Relaxed structures: P-6m2 WC(10-10) on Pm-3m ScPt3(100)

2 cells of WC(10-10) on 1 of ScPt3(100), with [1-21-3] along [010]; the film is strained by −0.8% and −3.3% in the plane and +1.2% along its normal. The learned potential PET-MAD placed the film on the substrate, for up to three pairs of terminations. DFT then relaxed up to 6 Å on each side of the interface, with the rest of the substrate held and the rest of the film rigid, and the same atoms of each slab alone.

The interface (10 C, 9 Pt, 3 Sc and 10 W atoms), relaxed in r2SCAN+rVV10:
32
Lattice="3.9734 0 0 0 3.9734 0 0 0 35.84" pbc="T T F"
Pt 0 1.985 6.676
Pt 1.986 3.972 6.676
Sc 0.002 0 8.53
Pt 1.986 1.986 8.592
Pt 0 1.986 10.555
Pt 1.986 3.973 10.555
Sc 3.973 0 12.489
Pt 1.986 1.986 12.539
Pt 1.985 0 14.531
Pt 3.972 1.987 14.531
Sc 3.972 0.001 16.374
Pt 1.985 1.988 16.554
C 1.012 1.015 18.24
C 2.958 2.96 18.24
W 2.971 1.002 19.051
W 0.999 2.974 19.051
C 1.985 0.001 20.724
C 3.971 1.988 20.724
W 3.971 0.001 21.59
W 1.985 1.988 21.583
C 0.992 0.994 23.268
C 2.979 2.98 23.268
W 2.977 0.996 24.129
W 0.99 2.983 24.129
C 1.981 0.001 25.815
C 3.968 1.988 25.815
W 3.969 0.004 26.685
W 1.982 1.991 26.685
C 0.988 0.996 28.387
C 2.974 2.983 28.387
W 2.976 0.999 29.159
W 0.99 2.985 29.159

The strained slab of P-6m2 WC(10-10) alone (10 C and 10 W atoms), relaxed in r2SCAN+rVV10:
20
Lattice="3.9734 0 0 0 3.9734 0 0 0 24" pbc="T T F"
C 0.986 0.999 6.594
C 2.972 2.986 6.594
W 2.972 0.999 7.244
W 0.985 2.986 7.244
C 1.979 0.005 8.955
C 3.966 1.992 8.955
W 3.966 0.005 9.812
W 1.979 1.992 9.812
C 0.986 0.998 11.503
C 2.973 2.984 11.503
W 2.971 1.001 12.364
W 0.984 2.987 12.364
C 1.975 0.005 14.05
C 3.962 1.992 14.05
W 3.963 0.008 14.92
W 1.976 1.995 14.92
C 0.982 1 16.622
C 2.968 2.987 16.622
W 2.97 1.003 17.394
W 0.984 2.989 17.394

The interface (10 C, 9 Pt, 3 Sc and 10 W atoms), relaxed in r2SCAN+rVV10:
32
Lattice="3.9734 0 0 0 3.9734 0 0 0 35.84" pbc="T T F"
Sc 0 3.972 6.623
Pt 1.984 1.986 6.699
Pt 1.986 0.001 8.644
Pt 0.001 1.986 8.644
Pt 1.987 1.988 10.641
Sc 3.971 3.972 10.64
Pt 1.985 0.001 12.621
Pt 3.972 1.987 12.621
Sc 3.972 0.001 14.58
Pt 1.985 1.988 14.606
Pt 1.985 0.002 16.617
Pt 3.972 1.988 16.617
C 2.968 1.006 18.329
C 1.001 2.973 18.329
W 0.989 0.994 19.127
W 2.98 2.984 19.127
C 3.971 0.002 20.803
C 1.985 1.989 20.807
W 1.984 0.003 21.676
W 3.971 1.989 21.676
C 2.978 0.995 23.36
C 0.992 2.982 23.36
W 0.99 0.998 24.221
W 2.977 2.984 24.221
C 3.968 0.002 25.907
C 1.981 1.989 25.907
W 1.982 0.005 26.777
W 3.969 1.992 26.777
C 2.974 0.998 28.479
C 0.987 2.984 28.479
W 0.989 1 29.251
W 2.976 2.986 29.251
